Relaxed structures: R-3 La4Ti3O12(10-14) on R-3c LaAlO3(01-12)

1 cell of La4Ti3O12(10-14) on 2 of LaAlO3(01-12), with [1-210] along [2-1-10]; the film is strained by −1.1% and −3.6% in the plane and +1.8% along its normal. The learned potential PET-MAD placed the film on the substrate, for up to three pairs of terminations. DFT then relaxed up to 6 Å on each side of the interface, with the rest of the substrate held and the rest of the film rigid, and the same atoms of each slab alone.

The interface (20 Al, 40 La, 120 O and 15 Ti atoms), relaxed in r2SCAN+rVV10:
195
Lattice="0 5.3496 0 -10.6788 0 0 0 0 53.76" pbc="T T F"
O -5.372 0.325 6.994
O -0.032 0.325 6.994
La -5.372 2.429 7.266
La -0.033 2.429 7.266
O -9.407 3.896 8.786
O -6.712 3.921 8.777
O -4.068 3.896 8.786
O -1.373 3.921 8.777
Al -5.38 5.266 8.786
Al -0.04 5.266 8.786
O -9.363 1.389 9.027
O -6.704 1.41 9.03
O -4.024 1.389 9.027
O -1.364 1.41 9.03
Al -8.045 2.71 9.111
Al -2.706 2.71 9.111
La -8.055 0.03 10.726
La -2.716 0.03 10.726
O -5.37 5.194 10.758
O -0.031 5.194 10.758
La -5.383 2.684 10.851
La -0.044 2.684 10.851
O -8.037 2.849 10.879
O -2.698 2.849 10.879
O -6.78 1.262 12.599
O -1.441 1.262 12.599
O -9.45 1.413 12.599
O -4.111 1.413 12.599
Al -5.37 0 12.705
Al -0.031 0 12.705
Al -8.04 2.675 12.705
Al -2.7 2.675 12.705
O -6.629 3.937 12.812
O -1.29 3.937 12.812
O -9.299 4.087 12.812
O -3.96 4.087 12.812
La -8.035 0 14.595
La -2.695 0 14.595
O -5.365 0.15 14.595
O -0.025 0.15 14.595
O -8.035 2.524 14.595
O -2.695 2.524 14.595
La -5.365 2.675 14.595
La -0.025 2.675 14.595
O -9.44 3.937 16.378
O -4.1 3.937 16.378
O -6.77 4.087 16.378
O -1.431 4.087 16.378
Al -5.36 0 16.484
Al -0.02 0 16.484
Al -8.03 2.675 16.484
Al -2.69 2.675 16.484
O -9.289 1.262 16.591
O -3.95 1.262 16.591
O -6.619 1.413 16.591
O -1.28 1.413 16.591
La -8.024 0 18.374
La -2.685 0 18.374
La -5.355 2.675 18.374
La -0.015 2.675 18.374
O -8.024 2.825 18.374
O -2.685 2.825 18.374
O -5.355 5.199 18.374
O -0.015 5.199 18.374
O -6.76 1.262 20.157
O -1.42 1.262 20.157
O -9.43 1.413 20.157
O -4.09 1.413 20.157
Al -2.667 2.679 20.238
Al -0.022 0.003 20.27
Al -8.022 2.677 20.264
O -1.264 3.943 20.34
Al -5.351 5.346 20.271
O -6.617 3.939 20.359
O -9.281 4.095 20.39
O -3.943 4.086 20.385
O -2.594 2.528 22.076
La -5.366 2.664 22.117
O -5.385 0.139 22.177
O -0.071 0.136 22.19
O -8.015 2.544 22.169
La -10.655 2.686 22.152
La -8.023 5.344 22.201
La -2.648 5.348 22.195
Al -2.641 2.68 23.841
O -4.004 3.94 23.799
O -9.417 3.99 23.988
O -6.735 3.997 24.02
O -9.322 1.292 24.115
O -3.975 1.411 24.079
Al -8.048 2.647 24.077
O -1.365 4.015 24.055
Al -5.248 5.342 24.076
Al -0.087 0.053 24.16
O -6.678 1.333 24.187
O -1.296 1.476 24.18
La -5.244 2.694 25.729
La -0.032 2.763 25.874
O -5.187 5.035 25.883
La -8.026 5.289 25.922
O -8.307 2.852 26.084
O -10.55 0.052 26.152
O -6.65 1.394 27.039
O -1.687 3.334 27.49
O -4.301 2.646 28.001
Ti -7.685 2.476 28.124
La -4.948 0.083 28.18
O -6.889 4.079 28.281
O -9.488 3.643 28.452
La -0.535 5.237 28.576
O -9.107 1.172 28.82
Ti -2.672 2.536 28.831
O -2.902 0.719 29.296
O -6.554 1.475 29.358
O -0.853 2.115 29.693
Ti -9.78 2.641 30.011
O -2.99 3.569 30.306
O -5.202 5.009 30.642
La -7.849 5.317 30.551
O -8.018 2.985 30.744
La -5.47 2.641 30.932
O -10.341 4.186 31.03
Ti -3.534 5.212 31.442
O -9.885 1.414 31.628
O -1.647 0.176 32.095
La -1.688 2.578 32.101
O -3.887 1.47 32.251
O -6.736 1.13 32.481
Ti -10.515 5.271 32.664
O -3.621 4.072 32.877
O -6.407 3.709 32.953
La -8.617 2.575 33.255
O -8.715 5.005 33.354
O -0.381 3.764 33.742
Ti -6.737 5.278 33.858
O -0.105 1.095 34.188
La -4.916 2.615 34.487
O -2.439 2.282 34.57
O -5.092 0.237 34.698
La -2.611 5.251 34.779
O -7.433 1.417 35.078
Ti -0.795 2.591 35.408
O -7.144 4.096 35.527
O -9.493 2.863 35.916
La -9.591 5.297 36.009
O -1.125 4.157 36.315
O -3.907 3.796 36.391
Ti -7.695 2.597 36.602
O -0.801 1.397 36.814
O -3.587 1.034 36.891
La -5.797 5.25 37.193
O -5.896 2.33 37.292
O -8.24 1.089 37.68
Ti -3.917 2.603 37.796
O -7.964 3.77 38.125
La -2.096 5.29 38.424
O -10.298 4.956 38.508
O -2.273 2.912 38.636
La -10.47 2.576 38.717
O -4.613 4.091 39.015
Ti -8.654 5.265 39.346
O -4.325 1.422 39.464
O -6.673 0.188 39.854
La -6.772 2.622 39.946
O -1.087 1.121 40.329
O -8.985 1.482 40.253
Ti -4.876 5.271 40.539
O -0.768 3.709 40.828
O -8.661 4.072 40.752
La -2.982 2.588 41.098
O -3.079 5.041 41.261
O -5.456 3.826 41.635
Ti -1.071 5.253 41.729
O -5.152 1.136 42.011
O -7.455 2.295 42.43
La -9.861 2.609 42.385
O -10.11 0.153 42.533
La -7.591 5.251 42.617
O -1.567 1.596 42.882
Ti -5.833 2.586 43.386
O -1.665 4.261 43.48
O -3.834 2.823 43.674
La -3.991 5.276 43.764
O -8.824 3.89 44.252
O -6.119 4.158 44.272
Ti -2.079 2.484 44.366
O -5.922 1.309 44.624
O -8.91 1.23 44.727
La -0.217 0.013 45.043
O -2.547 0.988 45.312
O -0.43 2.68 45.336
Ti -9.156 2.897 45.755
La -7.399 0.234 46.157
O -9.472 4.547 46.674
O -7.797 2.36 46.824

The strained slab of R-3 La4Ti3O12(10-14) alone (20 La, 60 O and 15 Ti atoms), relaxed in r2SCAN+rVV10:
95
Lattice="0 5.3496 0 -10.6788 0 0 0 0 33.6" pbc="T T F"
O -7.6 2.844 6.582
O -5.931 0.656 6.726
La -8.012 4.986 7.22
Ti -6.241 2.312 7.646
O -4.285 2.538 8.06
O -2.151 4.217 8.072
La -4.496 5.188 8.36
O -6.493 3.97 8.671
O -9.457 3.91 8.792
Ti -2.622 2.724 9.02
O -9.261 1.049 9.102
O -6.552 1.308 9.15
La -0.724 5.267 9.646
O -0.87 2.378 9.702
O -3.06 0.969 9.923
Ti -9.551 2.607 10.009
O -3.116 3.636 10.501
La -7.793 5.281 10.77
O -5.277 5.043 10.865
La -5.521 2.584 10.998
O -7.936 2.901 10.96
O -10.248 4.047 11.394
O -9.939 1.36 11.747
Ti -3.643 5.296 11.681
O -1.637 0.161 12.15
La -1.716 2.612 12.293
O -3.954 1.511 12.543
O -6.742 1.131 12.665
Ti -10.512 5.276 12.861
O -6.404 3.714 13.15
O -3.618 4.077 13.074
La -8.614 2.579 13.452
O -8.713 5.01 13.551
O -0.379 3.769 13.939
Ti -6.734 5.282 14.055
O -0.102 1.099 14.385
La -4.913 2.619 14.684
O -2.437 2.286 14.767
O -5.089 0.242 14.895
La -2.608 5.255 14.976
O -7.43 1.421 15.275
Ti -0.792 2.595 15.605
O -7.142 4.101 15.724
O -9.49 2.867 16.113
La -9.589 5.301 16.206
O -1.123 4.162 16.512
O -3.904 3.8 16.588
Ti -7.693 2.601 16.799
O -0.799 1.402 17.011
O -3.585 1.039 17.087
La -5.795 5.254 17.39
O -5.893 2.335 17.489
O -8.238 1.094 17.877
Ti -3.915 2.607 17.993
O -7.962 3.774 18.322
La -2.094 5.294 18.621
O -10.296 4.961 18.704
O -2.27 2.916 18.833
La -10.467 2.58 18.914
O -4.611 4.096 19.212
Ti -8.652 5.27 19.543
O -4.322 1.426 19.661
O -6.671 0.193 20.051
La -6.769 2.626 20.143
O -8.982 1.487 20.45
O -1.085 1.125 20.526
Ti -4.873 5.276 20.736
O -8.658 4.077 20.949
O -0.765 3.714 21.025
La -2.979 2.592 21.295
O -3.077 5.045 21.457
O -5.454 3.83 21.832
Ti -1.069 5.258 21.926
O -5.15 1.141 22.208
O -7.452 2.3 22.627
La -9.858 2.613 22.582
O -10.107 0.158 22.73
La -7.588 5.255 22.814
O -1.564 1.601 23.079
Ti -5.831 2.591 23.583
O -1.662 4.266 23.677
O -3.832 2.827 23.871
La -3.989 5.28 23.962
O -8.821 3.894 24.449
O -6.116 4.163 24.469
Ti -2.077 2.488 24.563
O -5.92 1.313 24.821
O -8.908 1.234 24.924
La -0.215 0.017 25.24
O -2.545 0.992 25.509
O -0.427 2.684 25.533
Ti -9.153 2.902 25.952
La -7.397 0.238 26.354
O -9.47 4.551 26.871
O -7.795 2.364 27.021

The interface (20 Al, 40 La, 120 O and 15 Ti atoms), relaxed in r2SCAN+rVV10:
195
Lattice="0 5.3496 0 -10.6788 0 0 0 0 53.76" pbc="T T F"
O -5.372 0.325 6.752
O -0.032 0.325 6.752
La -5.372 2.429 7.024
La -0.033 2.429 7.024
O -9.407 3.896 8.544
O -6.712 3.921 8.535
O -4.068 3.896 8.544
O -1.373 3.921 8.535
Al -5.38 5.266 8.544
Al -0.04 5.266 8.544
O -9.363 1.389 8.785
O -6.704 1.41 8.788
O -4.024 1.389 8.785
O -1.364 1.41 8.788
Al -8.045 2.71 8.869
Al -2.706 2.71 8.869
La -8.055 0.03 10.484
La -2.716 0.03 10.484
O -5.37 5.194 10.515
O -0.031 5.194 10.515
La -5.383 2.684 10.609
La -0.044 2.684 10.609
O -8.037 2.849 10.637
O -2.698 2.849 10.637
O -6.78 1.262 12.357
O -1.441 1.262 12.357
O -9.45 1.413 12.357
O -4.111 1.413 12.357
Al -5.37 0 12.463
Al -0.031 0 12.463
Al -8.04 2.675 12.463
Al -2.7 2.675 12.463
O -6.629 3.937 12.57
O -1.29 3.937 12.57
O -9.299 4.087 12.57
O -3.96 4.087 12.57
La -8.035 0 14.353
La -2.695 0 14.353
O -5.365 0.15 14.353
O -0.025 0.15 14.353
O -8.035 2.524 14.353
O -2.695 2.524 14.353
La -5.365 2.675 14.353
La -0.025 2.675 14.353
O -9.44 3.937 16.136
O -4.1 3.937 16.136
O -6.77 4.087 16.136
O -1.431 4.087 16.136
Al -5.36 0 16.242
Al -0.02 0 16.242
Al -8.03 2.675 16.242
Al -2.69 2.675 16.242
O -9.289 1.262 16.349
O -3.95 1.262 16.349
O -6.619 1.413 16.349
O -1.28 1.413 16.349
La -8.024 0 18.132
La -2.685 0 18.132
La -5.355 2.675 18.132
La -0.015 2.675 18.132
O -8.024 2.825 18.132
O -2.685 2.825 18.132
O -5.355 5.199 18.132
O -0.015 5.199 18.132
O -6.76 1.262 19.915
O -1.42 1.262 19.915
O -9.43 1.413 19.915
O -4.09 1.413 19.915
Al -0.012 0.019 20.041
Al -8.029 2.669 20.008
Al -2.674 2.676 20.001
Al -5.349 5.346 20.029
O -6.627 3.943 20.13
O -1.269 3.96 20.148
O -3.946 4.088 20.141
O -9.29 4.094 20.163
O -2.652 2.505 21.841
O -8.011 2.47 21.875
La -5.348 2.661 21.877
La -0.005 2.705 21.92
O -5.388 0.12 21.957
O -0.029 0.237 21.996
La -7.984 5.331 21.973
La -2.65 5.342 22.007
O -9.327 4.028 23.507
Al -2.705 2.661 23.597
O -4.024 3.967 23.622
Al -8.066 2.671 23.655
O -1.376 3.972 23.748
O -6.716 3.955 23.843
Al -10.634 0.028 23.93
Al -5.309 0.034 23.88
O -6.686 1.404 23.907
O -4.047 1.449 23.876
O -1.37 1.42 23.992
O -9.369 1.522 24.201
La -5.45 2.745 25.475
La -0.368 2.786 25.703
O -10.392 4.924 25.682
O -5.133 5.129 25.707
O -6.603 1.423 27.014
La -8.699 0.379 27.051
Ti -5.14 0.244 27.558
O -3.215 0.483 27.733
O -0.367 1.334 27.715
O -1.242 3.867 27.876
O -5.484 3.932 28.141
La -3.366 2.87 28.645
Ti -1.444 0.17 28.698
O -8.505 4.192 28.719
O -5.173 1.259 29.162
O -8.539 1.515 29.163
La -10.534 2.803 29.68
O -10.626 5.338 29.927
O -2.058 1.602 30.038
La -6.762 2.795 30.047
Ti -8.646 0.022 30.282
O -2.235 4.307 30.336
O -6.894 5.183 30.813
O -4.343 3.027 30.875
La -4.505 0.173 31.203
O -9.012 3.748 31.353
Ti -2.654 2.835 31.705
O -9.116 1.12 31.857
O -0.637 2.655 32.123
La -0.803 0.109 32.278
O -2.914 1.263 32.629
O -5.749 1.554 32.739
Ti -9.519 2.779 32.908
O -2.625 3.978 33.12
O -5.411 4.341 33.197
La -7.621 0.126 33.499
O -7.719 3.045 33.598
O -10.064 4.286 33.986
Ti -5.741 2.772 34.102
O -9.788 1.605 34.431
La -3.92 0.085 34.73
O -1.443 0.419 34.814
O -4.096 2.463 34.942
La -1.615 2.799 35.023
O -6.437 1.284 35.321
Ti -10.478 0.11 35.652
O -6.148 3.954 35.77
O -8.497 5.187 36.16
La -8.595 2.753 36.252
O -0.129 3.893 36.559
O -2.911 4.254 36.635
Ti -6.699 0.104 36.845
O -10.484 1.303 37.058
O -2.591 1.666 37.134
La -4.801 2.8 37.437
O -4.9 0.37 37.536
O -7.245 1.611 37.924
Ti -2.922 0.098 38.039
O -6.968 4.28 38.369
La -1.101 2.76 38.668
O -9.303 3.094 38.751
O -1.277 5.138 38.88
La -9.474 0.124 38.961
O -3.617 3.959 39.259
Ti -7.658 2.785 39.59
O -3.329 1.279 39.708
O -5.678 2.512 40.097
La -5.776 0.078 40.19
O -7.989 1.218 40.496
O -0.091 1.58 40.573
Ti -3.88 2.779 40.783
O -7.665 3.978 40.996
O -10.451 4.341 41.072
La -1.886 0.111 41.4
O -2.095 2.945 41.573
O -4.361 4.384 41.826
Ti -0.07 2.736 42.014
O -4.369 1.784 42.323
La -8.935 0.07 42.533
O -6.495 0.37 42.758
O -9.068 2.577 42.773
La -6.645 2.79 43.191
O -0.465 1.218 43.276
Ti -4.749 0.18 43.38
O -2.771 0.132 43.666
O -0.614 3.894 43.718
La -2.865 2.772 44.055
O -4.972 4.036 44.549
O -8.052 4.175 44.534
O -4.824 1.307 44.93
Ti -1.28 0.049 44.971
O -7.912 1.551 45.042
La -10.011 2.646 45.166
O -1.546 1.69 45.684
Ti -8.141 0.003 45.867
O -10.069 5.295 45.882
O -2.369 4.353 45.984
La -4.639 5.143 46.504
O -6.804 5.024 47.052

The strained slab of R-3 La4Ti3O12(10-14) alone (20 La, 60 O and 15 Ti atoms), relaxed in r2SCAN+rVV10:
95
Lattice="0 5.3496 0 -10.6788 0 0 0 0 33.6" pbc="T T F"
O -6.573 0.553 6.556
La -8.77 0.423 7.13
O -0.34 1.227 7.638
O -3.336 0.352 7.708
Ti -5.247 0.256 7.765
O -1.2 3.897 7.945
La -3.388 2.931 8.483
O -5.455 4.071 8.625
Ti -1.442 0.192 8.652
O -8.567 4.252 8.714
O -5.36 1.43 9.099
O -8.42 1.55 9.09
La -10.532 2.813 9.583
O -10.623 0.108 9.948
O -2.12 1.669 9.921
Ti -8.639 0.055 10.241
O -2.254 4.359 10.35
La -6.758 2.792 10.494
O -4.33 2.994 10.886
O -6.902 5.208 10.867
La -4.455 0.157 11.093
O -9.046 3.822 11.336
Ti -2.648 2.84 11.636
O -9.025 1.211 11.801
O -0.625 2.633 12.067
La -0.809 0.107 12.236
O -2.926 1.247 12.561
O -5.779 1.594 12.653
Ti -9.524 2.788 12.861
O -2.63 3.987 13.074
O -5.416 4.35 13.15
La -7.626 0.135 13.453
O -7.725 3.054 13.552
O -10.069 4.295 13.939
Ti -5.746 2.782 14.055
O -9.793 1.615 14.385
La -3.926 0.095 14.684
O -1.449 0.428 14.767
O -4.101 2.473 14.896
La -1.62 2.809 14.977
O -6.442 1.293 15.275
Ti -10.483 0.119 15.605
O -6.154 3.963 15.724
O -8.502 5.197 16.113
La -8.601 2.763 16.206
O -0.135 3.902 16.512
O -2.916 4.264 16.589
Ti -6.705 0.113 16.799
O -10.49 1.312 17.012
O -2.597 1.675 17.088
La -4.807 2.81 17.39
O -4.905 0.379 17.489
O -7.25 1.62 17.877
Ti -2.927 0.107 17.993
O -6.974 4.29 18.323
La -1.106 2.77 18.622
O -9.308 3.103 18.705
O -1.282 5.147 18.833
La -9.479 0.134 18.914
O -3.623 3.968 19.213
Ti -7.664 2.794 19.543
O -3.334 1.288 19.662
La -5.781 0.088 20.143
O -5.683 2.522 20.051
O -7.994 1.227 20.45
O -0.097 1.589 20.526
Ti -3.885 2.788 20.737
O -7.67 3.987 20.949
O -10.456 4.35 21.025
La -1.891 0.12 21.354
O -2.101 2.954 21.527
O -4.366 4.394 21.779
Ti -0.076 2.746 21.968
O -4.375 1.794 22.276
La -8.94 0.08 22.487
O -6.5 0.38 22.712
O -9.073 2.587 22.726
La -6.651 2.8 23.144
O -0.47 1.228 23.229
Ti -4.755 0.19 23.333
O -2.776 0.141 23.619
O -0.619 3.903 23.672
La -2.871 2.781 24.009
O -4.977 4.046 24.502
O -8.057 4.185 24.488
Ti -1.285 0.058 24.925
O -4.83 1.317 24.884
O -7.918 1.56 24.996
La -10.017 2.656 25.119
O -1.551 1.699 25.637
Ti -8.147 0.013 25.82
O -10.074 5.305 25.835
O -2.374 4.362 25.938
La -4.644 5.153 26.457
O -6.81 5.033 27.005
